Relaxed surfaces of IrZnCu2 (R3m)

Miller indices refer to the conventional cell with roughly a = 2.6 Å, c = 25.1 Å. A slab's termination, or an adsorbate's site, needn't be the most stable one. Unless it was free, the lattice is the bulk crystal's, which may come from another functional.

A (0001) slab (4 Cu, 2 Ir and 2 Zn atoms), relaxed in r2SCAN with the first 4 atoms held:
8
Lattice="2.6743 0 0 -1.3371 2.316 0 0 0 28.8903" pbc="T T F"
Ir 1.337 0.772 11.279
Zn 0 0 13.422
Cu 0 1.544 15.468
Cu 1.337 0.772 17.451
Cu 0 0 7.211
Cu 0 1.544 9.143
Ir 0 0 19.583
Zn 0 1.544 21.759

A (10-14) slab (14 Cu, 7 Ir and 7 Zn atoms), relaxed in r2SCAN with the first 12 atoms held:
28
Lattice="2.6743 0 0 0 8.8635 0 0 0 27.389" pbc="T T F"
Zn 0 1.462 11.502
Cu 1.337 3.649 11.513
Cu 0 5.776 11.546
Ir 1.337 8.047 11.525
Zn 1.337 2.269 13.673
Cu 0 4.455 13.683
Cu 1.337 6.583 13.716
Ir 0 8.854 13.696
Zn 0 3.076 15.843
Ir 1.337 0.798 15.867
Cu 1.337 5.262 15.854
Cu 0 7.389 15.887
Zn 0 8.773 6.887
Ir 1.337 6.535 7.218
Cu 1.337 2.132 7.319
Cu 0 4.317 7.329
Zn 1.337 0.634 9.297
Ir 0 7.25 9.334
Cu 0 2.861 9.391
Cu 1.337 4.993 9.421
Cu 0 6.007 17.946
Ir 0 1.626 18.046
Cu 1.337 8.159 18.006
Zn 1.337 3.895 18.133
Cu 1.337 6.609 19.991
Cu 0 8.82 20.085
Ir 1.337 2.256 20.206
Zn 0 4.476 20.563

A (10-11) slab (14 Cu, 7 Ir and 7 Zn atoms), relaxed in r2SCAN with the first 12 atoms held:
28
Lattice="2.6743 0 0 -1.3371 8.3439 0 0 0 29.877" pbc="T T F"
Cu 0 6.564 11.772
Ir 0 0.419 12.343
Zn 1.337 2.624 12.913
Cu 0 4.733 13.493
Cu 1.337 6.778 14.078
Ir 1.337 0.633 14.649
Zn 0 2.838 15.22
Cu 1.337 4.947 15.799
Cu 0 6.992 16.384
Ir 0 0.847 16.955
Zn 1.337 3.053 17.526
Cu 0 5.161 18.105
Cu 0 6.368 7.526
Ir 0 0.173 7.796
Zn 1.337 2.384 7.967
Cu 0 4.321 8.916
Cu 1.337 6.345 9.596
Ir 1.337 0.217 10.023
Zn 0 2.402 10.531
Cu 1.337 4.486 11.226
Cu 1.337 7.244 18.649
Ir 1.337 1.096 19.297
Zn 0 3.242 20.018
Cu 1.337 5.361 20.205
Cu 0 7.3 20.995
Ir 0 1.092 21.549
Cu 0 5.006 22.198
Zn 1.337 2.971 22.666

A (10-17) slab (14 Cu, 7 Ir and 7 Zn atoms), relaxed in r2SCAN with the first 10 atoms held:
28
Lattice="2.6743 0 0 -1.3371 9.911 0 0 0 27.4415" pbc="T T F"
Ir 0 6.114 11.564
Cu 1.337 3.902 12.082
Cu 0 1.82 12.516
Zn 0 9.595 12.984
Ir 1.337 7.377 13.506
Cu 0 5.165 14.024
Cu 1.337 3.083 14.457
Zn 0 0.947 14.926
Ir 0 8.64 15.447
Cu 1.337 6.428 15.965
Zn 1.337 5.627 6.985
Ir 0 3.588 7.755
Cu 1.337 1.486 8.318
Cu 1.337 9.333 8.78
Zn 0 7.106 8.891
Ir 1.337 4.894 9.602
Cu 0 2.69 10.207
Cu 1.337 0.592 10.642
Zn 1.337 8.288 11.014
Cu 0 4.318 16.368
Zn 1.337 2.281 16.982
Ir 0 0.031 17.385
Cu 0 7.614 17.802
Cu 1.337 5.371 18.293
Ir 1.337 1.157 19.346
Zn 0 3.409 19.297
Cu 1.337 8.797 19.723
Cu 0 6.659 19.96
